Relaxed structures from a DFT study of Al on Ga's site at the threading edge (a-type) dislocation in GaN (P63mc)

They can include metastable forms and reference structures, such as a clean host or a free molecule. Learned potentials proposed many of the starting structures, and made any amorphous part.

The defect in the dipole's cell (AlGa339N340), relaxed in r2SCAN:
680
Lattice="27.1075 0 -0.0001 1.6682 27.6389 -0.0003 0 0 10.3674" pbc="T T T"
Ga 19.482 0.192 0
Ga 22.839 0.231 0
Ga 16.122 0.281 0
Ga 26.237 0.379 0
Ga 12.721 0.477 0
Ga 2.54 0.552 -0.001
Ga 5.943 0.692 -0.001
Ga 9.316 0.664 0
Ga 13.75 17.234 -0.001
Ga 10.703 17.377 -0.001
Ga 23.858 19.728 0.001
Ga 26.87 19.94 -0.001
Ga 15.442 19.96 0.002
Ga 2.873 20.086 -0.001
Ga 12.342 20.101 0
Ga 9.195 20.174 -0.001
Ga 21.132 22.322 0.043
Ga 24.718 22.528 0.002
Ga 17.571 22.558 0.004
Ga 14.195 22.761 -0.001
Ga 19.439 25.129 0.005
Ga 22.846 25.106 0.005
Ga 16.014 25.339 0.002
Ga 26.278 25.28 0.002
Ga 2.575 25.457 0
Ga 12.626 25.529 0
Ga 5.946 25.587 -0.001
Ga 9.283 25.616 -0.001
Ga 21.153 19.174 0.101
N 18.025 8.425 1.946
N 21.158 8.38 1.945
N 24.296 8.431 1.945
N 14.93 8.561 1.945
N 27.403 8.573 1.943
N 3.317 8.798 1.934
N 11.912 8.775 1.938
N 6.133 9.195 1.886
N 9.095 9.172 1.889
N 19.625 11.175 1.936
N 22.692 11.174 1.936
N 16.585 11.306 1.938
N 25.738 11.304 1.937
N 1.624 11.536 1.936
N 13.596 11.527 1.938
N 4.56 11.83 1.921
N 10.666 11.815 1.923
N 7.617 11.941 1.917
N 21.157 13.921 1.924
N 18.142 14.033 1.93
N 24.177 14.021 1.928
N 15.174 14.285 1.938
N 27.147 14.282 1.936
N 3.019 14.525 1.933
N 12.2 14.521 1.934
N 6.07 14.66 1.931
N 9.157 14.658 1.932
N 19.672 16.717 1.9
N 22.643 16.697 1.911
N 16.75 17.037 1.937
N 25.566 17.021 1.933
N 1.454 17.245 1.938
N 13.758 17.254 1.94
N 4.513 17.385 1.939
N 7.612 17.433 1.94
N 10.709 17.389 1.94
N 21.16 19.473 1.893
N 18.418 19.773 1.92
N 23.895 19.756 1.929
N 26.889 19.95 1.938
N 15.422 19.974 1.942
N 2.88 20.087 1.943
N 12.334 20.106 1.945
N 6.031 20.166 1.946
N 9.193 20.173 1.946
N 19.482 0.168 1.967
N 22.837 0.202 1.966
N 16.126 0.254 1.968
N 26.235 0.344 1.963
N 12.725 0.446 1.967
N 2.538 0.518 1.964
N 9.318 0.642 1.971
N 5.943 0.669 1.97
N 17.841 2.916 1.962
N 21.154 2.888 1.96
N 24.484 2.947 1.96
N 14.5 3.031 1.964
N 0.751 3.083 1.961
N 11.098 3.231 1.968
N 4.17 3.271 1.967
N 7.636 3.443 1.981
N 19.528 5.624 1.955
N 22.787 5.631 1.955
N 16.265 5.695 1.957
N 26.068 5.716 1.956
N 12.964 5.846 1.962
N 2.287 5.876 1.96
N 5.704 6.149 1.972
N 9.561 6.118 1.974
N 21.135 22.312 2.002
N 17.567 22.535 1.969
N 24.724 22.503 1.966
N 14.19 22.744 1.959
N 28.117 22.697 1.957
N 4.329 22.832 1.955
N 7.614 22.891 1.956
N 10.891 22.862 1.957
N 19.442 25.106 1.976
N 22.845 25.083 1.975
N 26.277 25.247 1.965
N 16.016 25.31 1.967
N 2.574 25.425 1.961
N 12.627 25.505 1.964
N 5.944 25.562 1.962
N 9.283 25.595 1.964
Ga 19.491 2.019 2.591
Ga 22.828 2.05 2.591
Ga 16.15 2.105 2.592
Ga 26.199 2.181 2.592
Ga 12.763 2.293 2.594
Ga 2.496 2.357 2.594
Ga 5.928 2.529 2.597
Ga 9.337 2.503 2.598
Ga 21.158 4.73 2.59
Ga 17.88 4.759 2.59
Ga 24.446 4.787 2.589
Ga 0.662 4.918 2.59
Ga 14.58 4.873 2.59
Ga 4.056 5.109 2.594
Ga 11.205 5.073 2.595
Ga 7.646 5.31 2.634
Ga 16.43 7.535 2.592
Ga 19.577 7.464 2.591
Ga 22.742 7.47 2.59
Ga 25.898 7.553 2.59
Ga 1.9 7.698 2.591
Ga 13.332 7.674 2.593
Ga 4.91 7.911 2.591
Ga 10.319 7.886 2.593
Ga 21.158 10.213 2.589
Ga 18.068 10.26 2.59
Ga 24.252 10.265 2.59
Ga 15.02 10.402 2.59
Ga 27.308 10.412 2.589
Ga 3.195 10.638 2.585
Ga 12.029 10.62 2.587
Ga 6.112 10.983 2.585
Ga 9.113 10.968 2.586
Ga 19.622 12.996 2.586
Ga 22.692 12.995 2.586
Ga 16.588 13.139 2.588
Ga 25.734 13.135 2.586
Ga 1.606 13.38 2.585
Ga 13.613 13.373 2.586
Ga 4.578 13.641 2.587
Ga 10.644 13.63 2.588
Ga 7.614 13.741 2.587
Ga 21.15 15.725 2.578
Ga 24.191 15.837 2.581
Ga 18.128 15.853 2.581
Ga 15.185 16.131 2.586
Ga 27.135 16.125 2.585
Ga 3.021 16.352 2.588
Ga 12.196 16.35 2.589
Ga 6.074 16.479 2.589
Ga 9.15 16.478 2.589
Ga 19.709 18.521 2.559
Ga 22.602 18.503 2.559
Ga 16.853 18.883 2.587
Ga 25.46 18.862 2.587
Ga 1.371 19.079 2.588
Ga 13.839 19.09 2.59
Ga 4.475 19.214 2.588
Ga 10.746 19.219 2.589
Ga 7.613 19.262 2.589
Ga 19.216 21.487 2.576
Ga 23.07 21.463 2.576
Ga 26.493 21.75 2.579
Ga 15.804 21.779 2.581
Ga 2.708 21.91 2.584
Ga 12.504 21.932 2.586
Ga 5.986 21.996 2.587
Ga 9.243 22.004 2.587
Ga 21.139 24.179 2.591
Ga 24.605 24.333 2.588
Ga 17.679 24.37 2.589
Ga 28.023 24.524 2.588
Ga 14.276 24.578 2.589
Ga 4.288 24.665 2.589
Ga 7.618 24.728 2.589
Ga 10.933 24.699 2.59
Ga 22.831 26.944 2.591
Ga 19.459 26.969 2.591
Ga 26.234 27.086 2.591
Ga 16.056 27.155 2.592
Ga 2.536 27.259 2.591
Ga 5.934 27.406 2.591
Ga 9.292 27.443 2.592
Ga 12.654 27.352 2.592
Ga 7.607 8.456 2.716
N 21.159 4.745 4.547
N 17.882 4.773 4.549
N 24.444 4.805 4.547
N 0.655 4.941 4.548
N 16.438 7.53 4.537
N 19.579 7.464 4.538
N 22.74 7.472 4.537
N 25.89 7.551 4.535
N 1.88 7.688 4.53
N 13.35 7.661 4.533
N 4.873 7.884 4.519
N 10.352 7.859 4.523
N 7.605 8.159 4.509
N 18.063 10.248 4.532
N 21.158 10.205 4.531
N 24.257 10.254 4.531
N 15.013 10.383 4.532
N 27.315 10.394 4.53
N 3.204 10.618 4.525
N 12.02 10.598 4.528
N 6.127 10.941 4.502
N 9.097 10.922 4.505
N 19.614 12.98 4.523
N 22.698 12.981 4.523
N 16.572 13.117 4.526
N 25.75 13.114 4.524
N 13.596 13.349 4.529
N 1.622 13.357 4.528
N 4.593 13.618 4.52
N 10.628 13.605 4.522
N 7.613 13.72 4.517
N 21.149 15.702 4.51
N 18.109 15.825 4.516
N 24.21 15.809 4.511
N 15.174 16.107 4.529
N 27.145 16.103 4.528
N 3.032 16.334 4.529
N 12.186 16.331 4.531
N 6.078 16.465 4.528
N 9.146 16.464 4.529
N 22.633 18.447 4.473
N 19.677 18.465 4.469
N 25.452 18.841 4.527
N 16.86 18.86 4.529
N 1.367 19.066 4.536
N 13.843 19.074 4.538
N 4.474 19.208 4.537
N 10.747 19.212 4.538
N 7.613 19.258 4.538
N 2.704 21.922 4.548
N 12.509 21.94 4.55
N 5.985 22.007 4.547
N 9.245 22.013 4.547
N 19.491 2.04 4.555
N 16.148 2.128 4.556
N 22.829 2.075 4.554
N 26.199 2.213 4.553
N 12.76 2.322 4.559
N 2.497 2.391 4.557
N 9.334 2.526 4.568
N 5.929 2.553 4.567
N 14.585 4.89 4.551
N 4.051 5.135 4.558
N 11.209 5.097 4.56
N 7.642 5.322 4.593
N 19.213 21.51 4.567
N 23.07 21.491 4.563
N 15.811 21.788 4.554
N 26.486 21.762 4.552
N 21.139 24.19 4.574
N 17.678 24.4 4.561
N 24.605 24.367 4.558
N 14.275 24.603 4.556
N 28.023 24.555 4.553
N 4.289 24.691 4.552
N 7.619 24.749 4.552
N 10.933 24.72 4.554
N 19.457 26.991 4.563
N 22.831 26.967 4.562
N 26.236 27.12 4.556
N 16.051 27.186 4.559
N 2.539 27.294 4.555
N 5.937 27.435 4.558
N 12.65 27.379 4.56
N 9.292 27.467 4.559
Ga 19.482 0.192 5.184
Ga 22.84 0.231 5.183
Ga 16.122 0.281 5.184
Ga 26.237 0.379 5.183
Ga 12.721 0.477 5.184
Ga 2.54 0.552 5.183
Ga 5.943 0.692 5.183
Ga 9.316 0.664 5.184
Ga 17.841 2.936 5.181
Ga 21.155 2.908 5.181
Ga 24.485 2.972 5.18
Ga 0.75 3.114 5.18
Ga 14.499 3.056 5.181
Ga 4.17 3.305 5.18
Ga 11.097 3.262 5.181
Ga 7.635 3.454 5.182
Ga 19.53 5.633 5.179
Ga 22.786 5.642 5.178
Ga 16.27 5.703 5.177
Ga 26.064 5.728 5.176
Ga 2.28 5.889 5.171
Ga 12.97 5.855 5.173
Ga 9.558 6.142 5.17
Ga 5.705 6.179 5.168
Ga 18.026 8.418 5.181
Ga 21.158 8.377 5.18
Ga 24.295 8.425 5.18
Ga 14.933 8.546 5.181
Ga 27.399 8.559 5.179
Ga 3.308 8.777 5.178
Ga 11.92 8.752 5.18
Ga 6.163 9.139 5.157
Ga 9.061 9.115 5.159
Ga 19.621 11.161 5.181
Ga 22.696 11.161 5.18
Ga 16.575 11.287 5.181
Ga 25.749 11.287 5.18
Ga 1.635 11.514 5.177
Ga 13.585 11.504 5.178
Ga 4.579 11.802 5.173
Ga 10.645 11.786 5.174
Ga 7.616 11.916 5.172
Ga 21.156 13.901 5.178
Ga 18.128 14.01 5.179
Ga 24.191 13.998 5.179
Ga 15.158 14.261 5.178
Ga 27.164 14.259 5.177
Ga 3.036 14.503 5.179
Ga 12.183 14.498 5.18
Ga 6.077 14.644 5.178
Ga 9.149 14.642 5.179
Ga 19.657 16.679 5.188
Ga 22.657 16.657 5.173
Ga 16.74 17.015 5.177
Ga 25.574 17.001 5.178
Ga 1.461 17.227 5.181
Ga 13.751 17.233 5.183
Ga 4.517 17.374 5.182
Ga 7.612 17.425 5.182
Ga 10.704 17.377 5.183
Ga 18.454 19.743 5.191
Ga 23.857 19.728 5.181
Ga 26.87 19.94 5.183
Ga 15.442 19.961 5.184
Ga 2.872 20.086 5.183
Ga 12.342 20.101 5.184
Ga 6.029 20.168 5.182
Ga 9.195 20.174 5.183
Ga 21.135 22.322 5.224
Ga 24.718 22.529 5.186
Ga 17.571 22.558 5.187
Ga 28.111 22.72 5.181
Ga 14.195 22.761 5.183
Ga 4.327 22.851 5.181
Ga 7.615 22.906 5.182
Ga 10.894 22.877 5.182
Ga 19.439 25.129 5.189
Ga 22.847 25.107 5.189
Ga 16.014 25.339 5.186
Ga 26.278 25.281 5.185
Ga 2.575 25.457 5.183
Ga 12.625 25.529 5.184
Ga 5.946 25.587 5.183
Ga 9.283 25.616 5.183
Ga 21.159 19.178 5.311
N 22.836 0.202 7.15
N 26.235 0.344 7.147
N 2.538 0.518 7.148
N 17.841 2.915 7.145
N 21.154 2.888 7.144
N 24.484 2.947 7.144
N 14.501 3.03 7.147
N 0.75 3.083 7.145
N 19.528 5.624 7.139
N 22.787 5.631 7.138
N 16.265 5.695 7.141
N 26.068 5.716 7.14
N 12.964 5.846 7.146
N 2.287 5.876 7.144
N 18.025 8.426 7.13
N 21.158 8.381 7.129
N 24.296 8.431 7.129
N 14.93 8.562 7.129
N 27.403 8.573 7.127
N 3.317 8.798 7.118
N 11.912 8.775 7.121
N 6.133 9.195 7.069
N 9.095 9.172 7.073
N 19.625 11.177 7.12
N 22.691 11.177 7.12
N 16.586 11.309 7.123
N 25.738 11.304 7.121
N 1.624 11.536 7.12
N 13.596 11.527 7.122
N 4.559 11.83 7.104
N 10.666 11.815 7.106
N 7.617 11.941 7.101
N 21.154 13.929 7.108
N 18.146 14.041 7.113
N 24.177 14.02 7.111
N 15.174 14.284 7.121
N 27.147 14.282 7.12
N 3.019 14.525 7.117
N 12.2 14.521 7.118
N 6.07 14.66 7.115
N 9.157 14.658 7.116
N 22.646 16.695 7.09
N 19.672 16.769 7.113
N 16.746 17.033 7.118
N 25.565 17.021 7.118
N 1.454 17.245 7.122
N 13.758 17.253 7.124
N 4.513 17.385 7.123
N 7.612 17.433 7.123
N 10.709 17.389 7.124
N 21.136 19.434 7.105
N 18.444 19.733 7.124
N 23.888 19.753 7.111
N 26.887 19.95 7.122
N 15.428 19.971 7.125
N 2.88 20.087 7.127
N 12.336 20.105 7.129
N 6.031 20.166 7.129
N 9.194 20.173 7.13
N 24.724 22.502 7.15
N 14.191 22.742 7.143
N 28.117 22.697 7.14
N 4.329 22.832 7.139
N 7.614 22.891 7.139
N 10.892 22.862 7.141
N 26.277 25.247 7.149
N 2.574 25.425 7.145
N 12.628 25.504 7.148
N 5.944 25.562 7.146
N 9.283 25.594 7.147
N 19.482 0.167 7.151
N 16.126 0.253 7.152
N 12.726 0.445 7.151
N 9.318 0.641 7.154
N 5.943 0.669 7.154
N 11.099 3.231 7.152
N 4.17 3.271 7.151
N 7.636 3.443 7.165
N 5.704 6.149 7.155
N 9.561 6.118 7.157
N 21.139 22.302 7.184
N 17.571 22.526 7.152
N 19.443 25.103 7.16
N 22.844 25.08 7.159
N 16.018 25.307 7.151
Al 19.715 18.537 7.741
Ga 22.602 18.496 7.748
Ga 19.491 2.019 7.775
Ga 22.827 2.05 7.774
Ga 16.15 2.104 7.775
Ga 26.198 2.181 7.775
Ga 12.763 2.292 7.778
Ga 2.496 2.357 7.778
Ga 5.928 2.529 7.781
Ga 9.337 2.503 7.781
Ga 21.158 4.73 7.773
Ga 17.88 4.759 7.774
Ga 24.446 4.787 7.773
Ga 0.661 4.918 7.773
Ga 14.58 4.873 7.774
Ga 4.056 5.109 7.778
Ga 11.206 5.072 7.779
Ga 7.646 5.31 7.818
Ga 16.431 7.535 7.775
Ga 19.577 7.464 7.774
Ga 22.742 7.471 7.774
Ga 25.898 7.553 7.774
Ga 1.9 7.698 7.775
Ga 13.332 7.674 7.776
Ga 4.91 7.911 7.774
Ga 10.319 7.886 7.777
Ga 21.158 10.214 7.773
Ga 18.068 10.262 7.774
Ga 24.252 10.266 7.773
Ga 15.021 10.404 7.774
Ga 27.308 10.411 7.773
Ga 3.195 10.638 7.769
Ga 12.03 10.619 7.77
Ga 6.112 10.983 7.768
Ga 9.113 10.968 7.769
Ga 19.622 12.999 7.77
Ga 22.69 12.999 7.769
Ga 16.591 13.143 7.771
Ga 25.734 13.135 7.77
Ga 1.606 13.38 7.769
Ga 13.613 13.373 7.77
Ga 4.578 13.641 7.771
Ga 10.644 13.63 7.772
Ga 7.614 13.741 7.771
Ga 21.146 15.736 7.759
Ga 24.191 15.836 7.765
Ga 18.133 15.862 7.764
Ga 15.184 16.129 7.77
Ga 27.134 16.125 7.769
Ga 3.021 16.352 7.772
Ga 12.196 16.35 7.773
Ga 6.074 16.479 7.772
Ga 9.15 16.478 7.773
Ga 16.854 18.876 7.772
Ga 25.457 18.863 7.77
Ga 1.37 19.079 7.772
Ga 13.841 19.089 7.773
Ga 4.475 19.214 7.772
Ga 10.747 19.219 7.773
Ga 7.613 19.262 7.772
Ga 19.218 21.474 7.76
Ga 23.072 21.462 7.761
Ga 26.494 21.75 7.763
Ga 15.805 21.777 7.766
Ga 2.709 21.91 7.768
Ga 12.504 21.932 7.77
Ga 5.986 21.996 7.77
Ga 9.243 22.004 7.771
Ga 21.14 24.173 7.774
Ga 24.605 24.332 7.772
Ga 17.682 24.364 7.773
Ga 28.023 24.524 7.772
Ga 14.277 24.577 7.773
Ga 4.288 24.665 7.772
Ga 7.618 24.728 7.773
Ga 10.934 24.699 7.773
Ga 22.831 26.942 7.775
Ga 19.459 26.967 7.775
Ga 26.234 27.085 7.775
Ga 16.057 27.153 7.775
Ga 2.536 27.259 7.775
Ga 5.934 27.406 7.775
Ga 9.292 27.443 7.776
Ga 12.654 27.351 7.776
Ga 7.607 8.456 7.9
N 19.678 18.465 9.605
N 19.491 2.04 9.739
N 16.148 2.128 9.74
N 22.829 2.074 9.737
N 26.199 2.213 9.736
N 12.76 2.322 9.743
N 2.497 2.391 9.741
N 21.159 4.745 9.731
N 17.882 4.773 9.732
N 24.444 4.805 9.731
N 0.655 4.941 9.732
N 14.585 4.89 9.735
N 4.051 5.135 9.742
N 11.209 5.097 9.744
N 16.438 7.53 9.721
N 19.579 7.464 9.722
N 22.74 7.472 9.721
N 25.89 7.551 9.719
N 1.88 7.688 9.714
N 13.35 7.661 9.716
N 4.873 7.884 9.703
N 10.352 7.859 9.707
N 7.605 8.159 9.692
N 18.063 10.248 9.715
N 21.158 10.205 9.715
N 24.257 10.254 9.714
N 15.013 10.382 9.715
N 27.316 10.393 9.713
N 3.204 10.618 9.709
N 12.02 10.597 9.712
N 6.127 10.941 9.686
N 9.097 10.922 9.689
N 19.613 12.98 9.707
N 22.699 12.98 9.706
N 16.572 13.116 9.71
N 25.751 13.113 9.708
N 13.596 13.349 9.713
N 1.622 13.357 9.711
N 4.593 13.618 9.704
N 10.628 13.605 9.706
N 7.613 13.72 9.701
N 21.153 15.698 9.688
N 18.104 15.821 9.696
N 24.211 15.808 9.696
N 15.173 16.106 9.714
N 27.145 16.103 9.711
N 3.032 16.334 9.713
N 12.185 16.331 9.714
N 6.078 16.465 9.712
N 9.146 16.464 9.713
N 22.641 18.44 9.661
N 25.452 18.842 9.71
N 16.857 18.856 9.714
N 1.368 19.066 9.719
N 13.843 19.075 9.721
N 4.475 19.208 9.721
N 10.747 19.212 9.722
N 7.613 19.258 9.721
N 19.215 21.513 9.747
N 23.07 21.489 9.747
N 15.811 21.787 9.738
N 26.486 21.762 9.736
N 2.704 21.923 9.732
N 12.509 21.94 9.733
N 5.985 22.007 9.73
N 9.245 22.013 9.731
N 17.678 24.399 9.744
N 24.605 24.366 9.742
N 14.275 24.603 9.739
N 28.023 24.555 9.737
N 4.289 24.691 9.736
N 7.619 24.749 9.736
N 10.933 24.72 9.737
N 19.457 26.991 9.746
N 22.831 26.966 9.745
N 26.236 27.12 9.739
N 16.051 27.186 9.742
N 2.539 27.294 9.739
N 5.937 27.435 9.741
N 12.65 27.379 9.743
N 9.292 27.467 9.743
N 9.334 2.526 9.752
N 5.929 2.553 9.751
N 7.642 5.322 9.776
N 21.139 24.189 9.757
Ga 6.163 9.139 10.34
Ga 9.061 9.115 10.343
Ga 19.657 16.678 10.346
Ga 17.841 2.936 10.365
Ga 21.155 2.908 10.365
Ga 24.485 2.972 10.364
Ga 0.75 3.114 10.364
Ga 14.499 3.056 10.365
Ga 4.17 3.305 10.364
Ga 11.097 3.262 10.364
Ga 7.635 3.454 10.366
Ga 19.53 5.633 10.363
Ga 22.786 5.642 10.362
Ga 16.27 5.703 10.361
Ga 26.064 5.728 10.359
Ga 2.28 5.889 10.355
Ga 12.97 5.855 10.357
Ga 9.558 6.142 10.353
Ga 5.705 6.179 10.352
Ga 18.026 8.418 10.364
Ga 21.158 8.377 10.364
Ga 24.296 8.425 10.363
Ga 14.933 8.546 10.365
Ga 27.399 8.559 10.363
Ga 3.308 8.777 10.361
Ga 11.92 8.752 10.364
Ga 19.62 11.161 10.364
Ga 22.696 11.161 10.363
Ga 16.575 11.287 10.364
Ga 25.749 11.286 10.363
Ga 1.635 11.514 10.36
Ga 13.585 11.503 10.362
Ga 4.579 11.802 10.357
Ga 10.645 11.786 10.358
Ga 7.616 11.916 10.356
Ga 21.156 13.9 10.361
Ga 18.127 14.009 10.363
Ga 24.192 13.997 10.362
Ga 15.157 14.261 10.362
Ga 27.164 14.259 10.36
Ga 3.036 14.503 10.362
Ga 12.183 14.498 10.363
Ga 6.077 14.644 10.362
Ga 9.149 14.642 10.362
Ga 22.658 16.653 10.36
Ga 16.739 17.013 10.363
Ga 25.574 17.001 10.36
Ga 1.462 17.227 10.365
Ga 4.517 17.374 10.366
Ga 7.612 17.425 10.365
Ga 18.457 19.741 10.356
Ga 6.029 20.168 10.366
Ga 28.111 22.72 10.365
Ga 4.327 22.851 10.365
Ga 7.615 22.906 10.366
Ga 10.894 22.877 10.366
